Relaxed point defects in Mg2ZnN2 (I4/mmm)

Each is one defect in a periodic cell, named by the atoms that it adds and removes. Nearby atoms may have rearranged, and its site needn't be the most stable one. Unless it was free, the lattice is the bulk crystal's, which may come from another functional.

One N vacancy (Mg24N23Zn12, charge -1, atomic moments summing to 0.7 μB), relaxed in r2SCAN:
59
Lattice="0 0 10.3375 -7.8443 7.8443 0 -9.8054 -1.9611 5.1687" pbc="T T T"
Zn -3.92 3.91 0.012
Zn -0.045 0.002 0.248
N -3.99 -0.001 1.828
N -7.841 3.843 1.832
N -3.925 3.919 1.844
Mg -2.026 -0.001 2.443
Mg -7.846 5.815 2.417
Mg -3.928 1.949 2.594
Mg -9.798 3.909 2.599
Mg -5.895 3.909 2.596
Mg -11.773 5.888 2.593
N -9.752 5.931 3.306
N -5.939 5.933 3.303
N -5.892 1.947 3.364
Zn -9.746 5.93 5.148
Zn -5.937 5.917 5.143
Zn -9.815 1.922 5.18
Zn -5.912 1.945 5.182
Zn -13.776 5.87 5.174
N -1.95 1.95 6.973
N -9.811 2.043 7.002
N -5.893 1.957 7.004
N -13.67 5.885 6.994
N -9.781 5.911 6.975
N -5.895 5.891 6.97
Mg -9.809 0.068 7.58
Mg -15.634 5.884 7.621
Mg -3.917 1.955 7.746
Mg -5.89 3.928 7.748
Mg -5.882 -0.002 7.759
Mg -1.93 0.005 7.838
Mg -11.762 1.975 7.767
Mg -7.856 1.972 7.765
Mg -13.725 3.929 7.757
Mg -9.793 3.961 7.757
Mg -11.739 5.902 7.752
Mg -7.839 5.914 7.843
N -7.905 -0.05 8.475
N -11.713 -0.049 8.475
N -3.925 0.009 8.519
N -11.764 3.938 8.535
N -7.837 3.925 8.524
N -3.924 3.921 8.522
Zn -11.707 -0.046 10.315
Zn -7.909 -0.048 10.316
Zn -3.85 0.017 10.342
Zn -7.846 3.969 10.347
Zn -11.741 3.949 10.355
N -7.871 -0.026 12.144
N -11.761 3.926 12.178
Mg -5.913 -0.019 12.92
Mg -7.863 1.928 12.922
Mg -11.761 1.952 12.918
Mg -13.737 3.925 12.914
Mg -9.814 -0.031 13.011
Mg -15.719 5.875 12.993
N -9.818 1.956 13.694
N -13.733 5.871 13.691
N -17.643 5.883 13.803

One interstitial N atom (Mg24N25Zn12, charge +1, atomic moments summing to 1.4 μB), loosely relaxed in r2SCAN:
61
Lattice="0 0 10.3375 -7.8443 7.8443 0 -9.8054 -1.9611 5.1687" pbc="T T T"
N -7.893 7.177 1.273
N -3.913 0.015 1.839
N -7.844 3.865 1.836
Mg -5.863 0.021 2.641
Mg -3.932 1.994 2.56
Mg -5.864 3.903 2.552
Mg -7.828 1.96 2.661
Mg -2.08 0.017 2.796
Mg -7.852 5.695 2.769
N -5.878 5.879 3.343
N -5.856 1.981 3.378
N -9.825 5.862 3.351
Zn -9.817 1.943 5.203
Zn -13.728 1.98 5.175
Zn -5.831 2.013 5.19
Zn -9.91 5.807 5.161
Zn -13.757 5.902 5.18
N -13.732 1.977 6.981
N -9.806 1.99 7.027
N -5.861 2.004 7.005
N -13.744 5.916 7.006
N -9.864 5.853 6.962
N -9.796 -1.794 7.435
Mg -7.846 5.846 7.532
Mg -2.01 0.009 7.597
Mg -5.855 0.053 7.731
Mg -11.797 2.004 7.732
Mg -7.812 2.027 7.724
Mg -13.732 3.927 7.713
Mg -3.921 1.993 7.801
Mg -9.828 3.939 7.812
Mg -5.86 3.946 7.795
Mg -11.789 5.89 7.794
Mg -9.799 0.193 8.025
Mg -15.568 5.924 7.981
N -3.904 0.016 8.528
N -11.799 0.055 8.545
N -11.799 3.934 8.533
N -7.842 3.979 8.524
N -7.801 0.078 8.558
Zn -7.868 7.578 9.862
Zn -15.597 3.852 10.321
Zn -11.812 3.906 10.348
Zn -7.837 3.931 10.349
Zn -3.89 0.017 10.351
Zn -11.853 0.101 10.356
Zn -7.749 0.123 10.371
N -15.638 3.896 12.121
N -11.802 0.05 12.155
N -7.798 0.047 12.171
N -11.776 3.912 12.163
Mg -9.805 0.047 12.81
Mg -15.637 5.892 12.774
Mg -9.828 3.882 12.886
Mg -11.783 5.87 12.881
Mg -11.777 1.971 12.964
Mg -13.718 3.922 12.952
N -9.805 -1.956 13.305
N -9.812 1.946 13.72
N -13.723 1.981 13.71
N -13.733 5.888 13.694

One interstitial N atom (Mg24N25Zn12, charge +3), loosely relaxed in r2SCAN:
61
Lattice="0 0 10.3375 -7.8443 7.8443 0 -9.8054 -1.9611 5.1687" pbc="T T T"
N -7.907 7.239 1.32
N -3.938 -0.113 1.793
N -3.966 3.881 1.823
N -7.907 3.752 1.938
Mg -3.963 1.902 2.439
Mg -5.889 3.812 2.604
Mg -7.876 5.57 2.844
Mg -2.236 -0.097 2.855
N -1.967 1.873 3.24
N -5.861 1.857 3.334
N -9.812 5.813 3.421
N -5.945 5.848 3.387
Zn -5.881 1.92 5.148
Zn -2.169 1.952 5.052
Zn -13.739 5.805 5.168
Zn -5.935 5.836 5.231
Zn -9.82 2.06 5.29
Zn -9.814 5.823 5.267
N -10.167 -1.561 6.055
N -2.07 1.934 6.849
N -5.938 1.965 6.961
N -13.724 5.817 6.99
N -5.924 5.854 7.04
N -9.834 2.04 7.089
N -9.819 5.861 7.077
Mg -5.887 -0.011 7.605
Mg -2.035 -0.005 7.743
Mg -4.009 1.936 7.74
Mg -11.839 1.976 7.733
Mg -7.834 2.002 7.744
Mg -13.744 3.853 7.732
Mg -5.918 3.905 7.797
Mg -11.802 5.847 7.818
Mg -9.832 3.948 7.924
Mg -7.865 5.905 7.87
Mg -9.835 0.226 7.977
Mg -15.472 5.813 7.988
N -7.897 -0.074 8.404
N -3.983 -0.008 8.494
N -3.957 3.849 8.535
N -11.832 3.881 8.585
N -7.853 3.915 8.628
Zn -7.689 -0.025 10.219
Zn -3.953 -0.06 10.309
Zn -3.973 3.877 10.342
Zn -11.805 3.817 10.399
Zn -7.869 3.831 10.442
N -7.782 -0.05 12.019
Mg -9.83 -0.154 12.159
N -11.759 3.781 12.228
Mg -5.852 -0.09 12.919
Mg -9.856 3.797 12.939
Mg -11.812 5.753 12.887
Mg -15.672 5.854 12.915
Mg -11.835 1.832 12.958
Mg -7.823 1.803 12.974
Mg -13.756 3.84 12.971
N -9.831 -1.82 13.556
N -13.736 5.816 13.688
N -9.834 1.605 13.833
Zn -9.838 -0.264 14.582

One interstitial N atom (Mg24N25Zn12, charge +2, atomic moments summing to 0.7 μB), loosely relaxed in r2SCAN:
61
Lattice="0 0 10.3375 -7.8443 7.8443 0 -9.8054 -1.9611 5.1687" pbc="T T T"
N -7.749 7.645 1.651
N -3.957 -0.107 1.787
N -3.961 3.876 1.837
N -7.905 3.767 1.937
Mg -3.963 1.894 2.485
Mg -2.128 -0.092 2.642
Mg -5.892 3.819 2.626
Mg -7.869 5.655 2.763
N -1.966 1.865 3.238
N -5.877 1.853 3.352
N -9.813 5.831 3.38
N -5.938 5.835 3.381
Zn -2.142 1.92 5.046
Zn -5.887 1.914 5.163
Zn -13.759 5.803 5.166
Zn -9.822 5.822 5.22
Zn -5.921 5.82 5.215
Zn -9.822 2.013 5.277
N -10.317 -1.437 6.083
N -2.064 1.932 6.844
N -5.933 1.952 6.976
N -13.736 5.808 6.984
N -9.826 5.837 7.034
N -5.907 5.835 7.027
N -9.834 2.027 7.077
Mg -5.891 -0.032 7.643
Mg -2.024 -0.024 7.704
Mg -3.992 1.915 7.733
Mg -11.83 1.961 7.758
Mg -7.84 1.99 7.755
Mg -13.751 3.855 7.773
Mg -5.917 3.898 7.798
Mg -11.802 5.837 7.789
Mg -7.863 5.897 7.842
Mg -9.831 0.163 7.893
Mg -9.825 3.934 7.893
Mg -15.574 5.806 7.852
N -7.891 -0.068 8.406
N -3.969 -0.027 8.489
N -3.953 3.837 8.548
N -11.819 3.883 8.594
N -7.852 3.91 8.629
Zn -7.726 -0.034 10.218
Zn -3.962 -0.065 10.304
Zn -11.798 3.827 10.409
Zn -7.861 3.831 10.441
Zn -3.967 3.863 10.358
N -7.789 -0.044 12.017
N -11.752 3.779 12.237
Mg -9.828 -0.123 12.272
Mg -5.871 -0.089 12.903
Mg -9.848 3.829 12.944
Mg -15.684 5.847 12.89
Mg -11.809 5.771 12.916
Mg -11.825 1.824 12.969
Mg -7.833 1.806 12.978
Mg -13.75 3.838 12.973
N -9.832 -1.856 13.507
N -13.748 5.817 13.687
N -9.835 1.521 13.841
Zn -9.874 -0.417 14.721

One interstitial N atom (Mg24N25Zn12, charge -2, atomic moments summing to 0.7 μB), relaxed in r2SCAN:
61
Lattice="0 0 10.3375 -7.8443 7.8443 0 -9.8054 -1.9611 5.1687" pbc="T T T"
N -3.916 -0.006 1.827
N -7.855 3.935 1.827
N -7.858 7.836 1.823
Mg -3.918 1.946 2.539
Mg -5.903 3.932 2.541
Mg -1.964 -0.006 2.604
Mg -9.805 3.936 2.606
Mg -11.758 5.889 2.603
Mg -7.855 5.886 2.601
N -5.884 1.965 3.346
N -9.807 5.887 3.371
Zn -13.707 1.983 5.169
Zn -9.807 1.956 5.173
Zn -5.883 1.965 5.171
Zn -13.739 5.886 5.173
Zn -9.806 5.887 5.171
N -13.722 1.971 6.989
N -9.804 1.954 6.99
N -5.884 1.966 6.996
N -13.74 5.889 6.99
N -9.807 5.887 6.97
Mg -9.811 -0.022 7.703
Mg -1.964 -0.008 7.737
Mg -9.806 3.936 7.739
Mg -15.716 5.883 7.705
Mg -11.758 5.887 7.741
Mg -7.857 5.886 7.741
Mg -5.868 0.002 7.801
Mg -3.92 1.948 7.802
Mg -11.762 1.991 7.809
Mg -7.848 1.983 7.806
Mg -13.703 3.931 7.806
Mg -5.902 3.93 7.802
N -11.767 0.015 8.523
N -7.852 -0.003 8.525
N -3.915 -0.006 8.514
N -15.678 3.927 8.523
N -11.756 3.938 8.52
N -7.855 3.936 8.516
N -7.86 7.835 8.518
Zn -3.515 -0.411 10.339
Zn -11.766 0.014 10.34
Zn -7.862 -0.012 10.345
Zn -15.68 3.928 10.34
Zn -8.267 4.338 10.341
Zn -11.337 4.353 10.341
N -9.808 5.888 10.341
Zn -8.279 7.426 10.339
N -11.768 0.014 12.157
N -7.851 -0.002 12.164
N -15.679 3.926 12.157
N -11.754 3.94 12.162
Mg -5.867 -0.002 12.882
Mg -11.76 1.991 12.869
Mg -7.851 1.984 12.88
Mg -13.703 3.933 12.871
Mg -9.813 -0.022 12.98
Mg -15.716 5.881 12.978
N -13.721 1.973 13.687
N -9.808 1.954 13.693
N -13.741 5.886 13.693

N in place of one Mg atom (Mg23N25Zn12, charge +1), loosely relaxed in r2SCAN:
60
Lattice="0 0 10.3375 -7.8443 7.8443 0 -9.8054 -1.9611 5.1687" pbc="T T T"
N -7.807 3.993 1.836
N -3.874 0.007 1.863
Mg -4.008 1.951 2.454
Mg -5.851 3.927 2.584
Mg -11.785 5.871 2.649
Mg -1.955 -0.063 2.65
Mg -7.822 5.831 2.81
N -5.896 1.951 3.318
N -9.81 5.862 3.404
Zn -9.796 2.135 4.966
Zn -5.982 1.941 5.145
Zn -13.76 5.905 5.219
Zn -9.81 5.889 5.236
Zn -9.791 -1.751 5.301
N -9.799 2.367 6.713
N -1.956 1.945 6.892
N -13.614 1.902 7
N -5.995 1.914 6.983
N -13.75 5.897 7.055
N -5.917 5.888 7.056
N -9.798 5.993 7.053
N -9.783 -1.806 7.185
Mg -5.792 0.011 7.617
Mg -11.528 1.92 7.616
Mg -8.074 1.928 7.625
N -9.794 -0.389 7.738
Mg -3.934 1.98 7.69
Mg -9.797 4.05 7.745
Mg -1.963 0.048 7.801
Mg -13.651 3.864 7.801
Mg -5.949 3.885 7.794
Mg -15.654 5.82 7.849
Mg -11.754 5.899 7.827
Mg -7.852 5.918 7.855
N -11.042 -0.112 8.415
N -8.559 -0.102 8.422
N -3.948 0.048 8.547
N -11.732 3.915 8.535
N -3.928 3.892 8.5
N -15.631 3.887 8.578
N -7.875 3.91 8.551
Zn -11.261 -0.196 10.307
Zn -8.347 -0.198 10.311
Zn -11.783 3.953 10.345
Zn -3.905 0.03 10.366
Zn -15.666 3.917 10.408
Zn -7.832 3.967 10.357
N -7.853 -0.034 12.068
N -11.809 3.963 12.161
Mg -11.769 1.97 12.819
Mg -7.847 1.976 12.805
Mg -5.907 -0.018 12.901
Mg -9.814 3.942 12.853
Mg -9.801 0.02 12.953
Mg -13.756 3.916 12.959
Mg -15.701 5.888 12.965
N -9.801 1.976 13.498
N -13.747 5.902 13.738
N -9.808 -1.895 13.829
Zn -13.645 1.902 15.493

N in place of one Mg atom (Mg23N25Zn12, charge +3), loosely relaxed in r2SCAN:
60
Lattice="0 0 10.3375 -7.8443 7.8443 0 -9.8054 -1.9611 5.1687" pbc="T T T"
N -3.939 0.018 1.817
N -7.839 3.979 1.837
Mg -4.15 1.951 2.359
Mg -2.053 -0.098 2.534
Mg -5.886 3.939 2.591
Mg -11.824 5.868 2.616
Mg -7.851 5.779 2.813
N -5.938 1.957 3.324
N -9.821 5.906 3.375
Zn -5.964 1.949 5.146
Zn -9.803 2.047 5.056
Zn -13.675 1.937 5.167
Zn -13.739 5.869 5.181
Zn -9.802 5.916 5.211
Zn -9.812 -1.564 5.261
N -9.792 2.156 6.834
N -13.642 1.904 7.015
N -5.969 1.907 6.987
N -13.713 5.873 7.016
N -9.78 5.945 7.028
N -5.939 5.896 7.039
N -9.803 -1.713 7.161
Mg -5.661 -0.012 7.489
Mg -11.617 1.989 7.595
Mg -7.97 2 7.604
Mg -3.93 2 7.748
Mg -9.786 3.984 7.742
Mg -15.595 5.773 7.731
Mg -1.96 0.024 7.769
Mg -13.662 3.865 7.822
Mg -5.929 3.908 7.795
Mg -11.719 5.861 7.82
Mg -7.859 5.892 7.862
N -9.807 -0.693 8.108
N -11.008 -0.271 8.523
N -8.609 -0.288 8.543
N -3.909 0.029 8.507
N -11.73 3.891 8.526
N -7.863 3.889 8.547
N -3.941 3.917 8.516
N -15.673 3.921 8.556
Zn -3.946 0.015 10.32
Zn -11.773 3.925 10.341
Zn -11.347 0.001 10.367
Zn -8.291 -0.001 10.38
Zn -15.702 3.943 10.393
Zn -7.844 3.936 10.357
N -11.764 0.015 12.104
N -7.894 0 12.12
N -11.814 3.961 12.156
Mg -5.946 -0.022 12.931
Mg -11.789 2.009 12.888
Mg -7.881 2.007 12.877
Mg -13.773 3.927 12.926
Mg -9.842 3.948 12.86
Mg -9.827 0.05 13.001
Mg -15.721 5.881 12.961
N -9.83 2.001 13.585
N -13.769 5.901 13.709
N -9.824 -1.887 13.823

N in place of one Mg atom (Mg23N25Zn12, charge -1), loosely relaxed in r2SCAN:
60
Lattice="0 0 10.3375 -7.8443 7.8443 0 -9.8054 -1.9611 5.1687" pbc="T T T"
Zn -3.905 3.895 0.092
N -7.81 7.527 1.606
N -7.822 3.851 1.786
N -3.825 0.078 1.91
Mg -1.828 -0.21 2.324
Mg -5.894 0.017 2.604
Mg -5.875 3.878 2.604
Mg -7.785 5.757 2.555
Mg -11.764 5.886 2.649
Mg -3.992 1.966 2.833
N -9.774 5.822 3.316
N -5.875 5.86 3.349
N -5.976 1.942 3.369
Zn -9.811 2.012 5.076
Zn -9.81 5.888 5.135
Zn -5.795 1.98 5.198
Zn -13.734 5.9 5.172
Zn -2.826 2.169 5.289
N -9.809 2.209 6.851
N -9.837 5.951 6.95
N -5.885 1.973 7.025
N -2.062 2 6.995
N -13.731 5.886 6.985
N -13.651 1.888 7.089
Mg -11.658 2.083 7.626
Mg -1.988 0.049 7.704
Mg -7.965 1.871 7.708
Mg -9.792 4.022 7.727
Mg -7.852 5.922 7.695
Mg -15.814 5.982 7.708
Mg -5.863 0.009 7.767
Mg -13.741 3.942 7.797
Mg -5.927 3.914 7.772
Mg -11.777 5.906 7.764
Mg -3.966 1.985 7.891
N -11.041 0.126 8.45
N -7.712 0.007 8.543
N -11.761 3.965 8.538
N -7.87 3.964 8.495
N -3.915 0.001 8.591
N -3.962 3.96 8.615
N -10.264 -0.649 8.779
Zn -7.816 7.781 10.18
Zn -7.745 0.008 10.327
Zn -15.662 3.901 10.332
Zn -7.837 3.933 10.307
Zn -3.893 0.062 10.406
Zn -11.807 3.92 10.354
N -7.828 -0.002 12.139
N -15.679 3.918 12.15
N -11.808 3.94 12.176
Mg -9.853 0.018 12.779
Mg -7.872 1.932 12.905
Mg -11.811 1.965 12.943
Mg -9.811 3.884 12.855
Mg -15.694 5.904 12.865
Mg -13.757 3.933 12.957
N -9.816 -1.92 13.541
N -9.836 1.942 13.595
N -13.733 5.906 13.684

N in place of one Mg atom (Mg23N25Zn12, charge -3, atomic moments summing to 1.3 μB), loosely relaxed in r2SCAN:
60
Lattice="0 0 10.3375 -7.8443 7.8443 0 -9.8054 -1.9611 5.1687" pbc="T T T"
N -7.793 7.55 1.562
N -3.818 0.024 1.848
N -7.777 3.825 1.779
Mg -1.74 -0.039 2.486
Mg -7.773 5.771 2.489
Mg -7.813 1.917 2.613
Mg -5.819 3.87 2.621
Mg -11.705 5.883 2.576
Mg -3.9 1.941 2.705
N -9.736 5.814 3.273
N -5.878 1.916 3.364
N -1.988 1.969 3.595
Zn -9.803 1.999 5.107
Zn -13.705 5.878 5.142
Zn -9.759 5.901 5.087
Zn -5.537 2.152 5.195
Zn -13.706 1.964 5.253
Zn -2.859 2.811 5.376
N -9.812 2.157 6.882
N -9.819 5.94 6.906
N -5.891 1.966 7.016
N -2.06 2.059 7.01
N -13.698 5.871 6.954
N -13.633 1.905 7.068
Mg -1.978 0.086 7.591
Mg -5.836 0.003 7.737
Mg -7.959 1.823 7.702
Mg -5.921 3.911 7.742
Mg -9.799 3.996 7.698
Mg -7.855 5.922 7.671
Mg -15.826 5.991 7.698
Mg -11.621 1.936 7.783
Mg -3.948 2.003 7.849
Mg -13.696 3.92 7.782
Mg -11.743 5.893 7.759
N -7.66 -0.023 8.537
N -3.885 -0.002 8.537
N -15.667 3.908 8.483
N -11.729 3.963 8.529
N -7.867 3.963 8.486
N -10.917 -0.815 9.28
Zn -7.832 7.775 10.14
Zn -7.808 -0.014 10.309
Zn -11.906 3.688 10.349
Zn -15.609 3.851 10.304
Zn -7.81 3.902 10.298
Zn -3.847 0.011 10.356
N -7.814 0.007 12.133
N -15.682 3.927 12.131
N -11.769 3.93 12.185
Mg -9.857 0.038 12.732
Mg -9.78 3.877 12.844
Mg -5.852 0.004 12.901
Mg -13.736 3.927 12.905
Mg -15.688 5.911 12.851
Mg -11.794 1.979 13.003
N -9.818 -1.916 13.496
N -9.789 1.95 13.623
N -13.708 5.896 13.653
N -13.782 2.02 13.782

N in place of one Mg atom (Mg23N25Zn12, charge -2, atomic moments summing to 0.7 μB), loosely relaxed in r2SCAN:
60
Lattice="0 0 10.3375 -7.8443 7.8443 0 -9.8054 -1.9611 5.1687" pbc="T T T"
N -7.794 7.551 1.585
N -3.823 0.014 1.837
N -7.772 3.832 1.774
Mg -1.757 -0.09 2.468
Mg -7.78 5.772 2.504
Mg -5.84 -0.01 2.574
Mg -7.805 1.93 2.588
Mg -3.924 1.959 2.584
Mg -5.834 3.899 2.602
Mg -11.707 5.871 2.583
N -9.746 5.784 3.275
N -5.852 1.937 3.358
N -1.338 1.111 4.065
Zn -9.788 2.022 5.115
Zn -13.719 5.885 5.144
Zn -9.772 5.896 5.089
Zn -13.737 1.995 5.217
Zn -5.788 1.982 5.184
N -9.819 2.177 6.886
N -9.816 5.946 6.911
N -13.674 1.954 7.028
N -5.88 1.97 6.998
N -13.72 5.901 6.954
Mg -1.957 0.05 7.659
Mg -7.986 1.839 7.734
Mg -11.65 1.984 7.73
Mg -5.928 3.913 7.741
Mg -9.801 4.011 7.701
Mg -11.756 5.909 7.725
Mg -7.846 5.916 7.668
Mg -15.841 6.017 7.711
Mg -5.85 0.007 7.765
Mg -3.946 2 7.842
Mg -13.723 3.961 7.758
N -3.888 0.005 8.53
N -15.672 3.914 8.497
N -11.755 3.981 8.513
N -7.865 3.961 8.484
N -7.675 0 8.568
N -11.906 0.147 8.698
Zn -7.809 7.747 10.165
Zn -7.801 -0.004 10.342
Zn -3.855 -0.003 10.347
Zn -11.798 3.832 10.331
Zn -15.659 3.908 10.306
Zn -7.8 3.918 10.295
Zn -12.114 0.515 10.544
N -15.671 3.917 12.123
N -7.798 0.005 12.166
N -11.769 3.913 12.16
N -11.818 0.079 12.305
Mg -9.804 0.025 12.845
Mg -9.768 3.871 12.841
Mg -13.733 3.928 12.899
Mg -15.672 5.897 12.86
Mg -11.779 1.994 13.026
N -9.793 -1.936 13.524
N -9.772 1.957 13.634
N -13.78 2.016 13.745
N -13.698 5.883 13.656

N in place of one Mg atom (Mg23N25Zn12, charge -4, atomic moments summing to 0.7 μB), loosely relaxed in r2SCAN:
60
Lattice="0 0 10.3375 -7.8443 7.8443 0 -9.8054 -1.9611 5.1687" pbc="T T T"
N -7.824 7.721 1.682
N -3.928 0.052 1.765
N -7.843 3.919 1.767
Mg -7.826 5.895 2.505
Mg -1.789 0.178 2.572
Mg -3.965 1.99 2.574
Mg -9.793 3.994 2.598
Mg -5.888 3.973 2.583
Mg -11.699 5.973 2.594
N -5.93 1.984 3.296
N -9.774 5.942 3.314
N -2.163 2.009 3.412
Zn -9.8 2.047 5.086
Zn -5.896 1.966 5.119
Zn -13.714 5.927 5.113
Zn -9.298 6.402 5.117
N -13.727 1.989 6.936
N -5.88 1.961 6.936
N -9.809 2.163 6.861
N -13.695 5.919 6.924
N -9.786 5.952 6.932
Mg -9.795 4.015 7.624
Mg -11.725 5.918 7.645
Mg -1.926 0.033 7.703
Mg -11.646 1.869 7.729
Mg -3.911 1.988 7.698
Mg -5.923 3.923 7.668
Mg -13.74 3.963 7.74
Mg -7.834 5.921 7.715
Mg -15.804 6.04 7.72
Mg -5.857 0.016 7.793
Mg -8.001 1.797 7.778
N -3.881 0.028 8.474
N -15.674 3.948 8.461
N -7.858 3.922 8.475
N -11.756 3.96 8.478
N -7.641 0.003 8.64
Zn -8.371 -0.482 10.298
Zn -11.646 -0.095 10.346
Zn -3.912 0.026 10.292
Zn -7.842 3.933 10.286
Zn -11.759 3.977 10.293
Zn -16.061 4.321 10.291
N -17.543 5.794 10.347
N -7.868 0.015 12.126
N -15.677 3.923 12.137
N -11.76 3.977 12.119
N -11.764 0.047 12.184
Mg -5.924 0.022 12.796
Mg -7.864 1.957 12.804
Mg -13.745 3.959 12.841
Mg -9.796 0.023 12.892
Mg -11.759 1.997 12.866
Mg -15.702 5.909 12.86
N -9.795 -1.928 13.621
N -13.733 1.993 13.64
N -9.811 2.011 13.603
N -13.705 5.919 13.629
Zn -17.632 5.876 15.427
Zn -13.737 1.996 15.462

N in place of one Zn atom (Mg24N25Zn11, charge +1), loosely relaxed in r2SCAN:
60
Lattice="0 0 10.3375 -7.8443 7.8443 0 -9.8054 -1.9611 5.1687" pbc="T T T"
N -3.954 -0.002 1.797
N -7.847 3.892 1.802
N -3.931 3.918 1.82
Mg -1.997 -0.014 2.434
Mg -7.859 5.831 2.493
Mg -3.93 1.946 2.578
Mg -5.893 3.916 2.584
N -5.901 1.943 3.333
N -1.9 1.889 3.303
N -9.757 5.934 3.311
Zn -1.858 1.849 5.15
Zn -5.917 1.925 5.154
Zn -9.811 1.997 5.159
Zn -13.654 5.877 5.16
Zn -9.73 5.974 5.153
N -17.631 5.875 6.359
N -5.903 1.945 6.976
N -1.904 1.892 6.998
N -9.812 1.981 6.971
N -13.688 5.874 6.97
N -9.756 5.935 6.996
Mg -15.657 5.885 7.542
Mg -9.807 0.038 7.634
Mg -7.853 1.941 7.749
Mg -3.934 1.95 7.729
Mg -11.772 1.958 7.75
Mg -9.808 3.925 7.738
Mg -5.895 3.917 7.728
Mg -11.757 5.885 7.744
Mg -5.895 -0.015 7.754
Mg -13.728 3.926 7.755
Mg -7.862 5.833 7.822
Mg -1.999 -0.011 7.861
N -7.919 -0.087 8.479
N -3.951 0.001 8.507
N -11.761 3.923 8.505
N -7.849 3.893 8.513
N -3.931 3.921 8.49
N -15.761 3.999 8.473
Zn -7.95 -0.142 10.329
Zn -3.95 -0.002 10.321
Zn -11.749 3.934 10.325
Zn -7.843 3.877 10.326
Zn -3.934 3.921 10.324
Zn -15.798 4.06 10.325
N -8.396 7.608 10.322
N -11.764 3.925 12.143
N -7.92 -0.084 12.177
N -15.764 4 12.177
Mg -5.896 -0.019 12.895
Mg -7.858 1.942 12.905
Mg -11.772 1.958 12.895
Mg -13.733 3.93 12.895
Mg -9.809 3.923 12.91
Mg -11.76 5.886 12.906
Mg -9.813 0.04 13.019
Mg -15.658 5.886 13.115
N -9.818 1.982 13.684
N -13.689 5.875 13.688
N -9.789 -1.954 14.283

N in place of one Zn atom (Mg24N25Zn11, charge +3), loosely relaxed in r2SCAN:
60
Lattice="0 0 10.3375 -7.8443 7.8443 0 -9.8054 -1.9611 5.1687" pbc="T T T"
N -3.948 0.002 1.814
N -7.842 3.897 1.814
Mg -3.941 1.98 2.547
Mg -5.862 0.023 2.64
Mg -7.821 1.982 2.636
Mg -5.865 3.903 2.55
Mg -2.13 -0.002 2.689
Mg -7.848 5.719 2.682
N -1.918 1.912 3.335
N -9.767 5.922 3.327
N -5.933 5.928 3.331
N -5.874 1.971 3.358
N -9.805 -1.956 5.173
Zn -1.924 1.915 5.17
Zn -9.814 1.982 5.169
Zn -5.872 1.971 5.172
Zn -13.706 5.876 5.169
Zn -9.774 5.917 5.164
N -17.642 5.881 6.353
N -13.727 1.962 6.986
N -9.809 1.982 6.984
N -5.876 1.967 6.987
N -13.708 5.881 6.984
N -9.765 5.923 7.004
Mg -2.125 -0.002 7.648
Mg -7.845 5.715 7.64
Mg -5.862 0.019 7.706
Mg -11.786 1.978 7.723
Mg -7.825 1.983 7.706
Mg -13.713 3.905 7.721
Mg -3.939 1.976 7.785
Mg -9.828 3.898 7.799
Mg -5.866 3.904 7.782
Mg -11.791 5.861 7.8
Mg -9.807 0.164 7.861
Mg -15.529 5.884 7.854
N -7.887 -0.041 8.502
N -3.944 0 8.52
N -11.776 3.914 8.519
N -7.844 3.9 8.52
N -3.925 3.919 8.519
Zn -7.879 -0.036 10.341
Zn -3.945 0.007 10.335
Zn -11.779 3.911 10.334
Zn -7.837 3.9 10.335
Zn -3.924 3.919 10.337
Zn -15.727 3.967 10.334
N -11.777 3.91 12.148
N -11.718 -0.047 12.174
N -7.886 -0.041 12.179
N -15.733 3.97 12.169
Mg -9.804 0.163 12.824
Mg -15.521 5.884 12.815
Mg -9.83 3.899 12.868
Mg -11.789 5.859 12.864
Mg -11.787 1.977 12.955
Mg -13.71 3.901 12.959
N -9.809 1.985 13.691
N -13.703 5.88 13.691
N -9.812 -1.949 14.331

N in place of one Zn atom (Mg24N25Zn11, charge +2, atomic moments summing to 0.7 μB), loosely relaxed in r2SCAN:
60
Lattice="0 0 10.3375 -7.8443 7.8443 0 -9.8054 -1.9611 5.1687" pbc="T T T"
N -7.833 7.834 1.179
N -3.952 -0.006 1.801
N -7.851 3.888 1.803
N -3.932 3.915 1.814
Mg -2.049 -0.011 2.539
Mg -5.885 -0.005 2.587
Mg -7.844 1.955 2.595
Mg -3.939 1.956 2.563
Mg -5.885 3.904 2.567
Mg -7.858 5.773 2.572
N -5.893 1.947 3.339
N -1.912 1.894 3.312
N -9.762 5.929 3.315
N -5.953 5.943 3.312
Zn -5.889 1.932 5.156
Zn -1.886 1.876 5.152
Zn -9.818 1.985 5.158
Zn -13.691 5.867 5.159
Zn -9.754 5.955 5.157
N -5.894 1.946 6.974
N -1.911 1.9 6.994
N -9.818 1.979 6.969
N -13.703 5.872 6.97
N -9.763 5.928 6.997
N -5.949 5.947 6.999
Mg -5.881 -0.006 7.727
Mg -9.815 0.097 7.734
Mg -11.785 1.964 7.733
Mg -7.845 1.959 7.72
Mg -3.939 1.956 7.744
Mg -13.727 3.911 7.737
Mg -5.886 3.905 7.74
Mg -7.857 5.774 7.736
Mg -15.61 5.876 7.673
Mg -2.05 -0.008 7.766
Mg -9.821 3.908 7.76
Mg -11.776 5.872 7.761
N -7.911 -0.072 8.476
N -3.949 -0.004 8.514
N -11.772 3.917 8.506
N -7.85 3.891 8.513
N -3.937 3.914 8.498
N -7.837 7.835 9.123
Zn -7.927 -0.097 10.322
Zn -3.97 0.001 10.326
Zn -11.768 3.922 10.323
Zn -7.845 3.878 10.326
Zn -3.939 3.913 10.325
Zn -15.77 4.026 10.324
N -8.221 7.725 10.32
N -11.773 3.917 12.139
N -7.911 -0.071 12.167
Mg -9.815 0.099 12.912
Mg -11.788 1.968 12.919
Mg -13.725 3.912 12.916
Mg -9.825 3.909 12.89
Mg -11.776 5.869 12.89
Mg -15.609 5.879 12.977
N -9.819 1.979 13.683
N -13.703 5.873 13.685
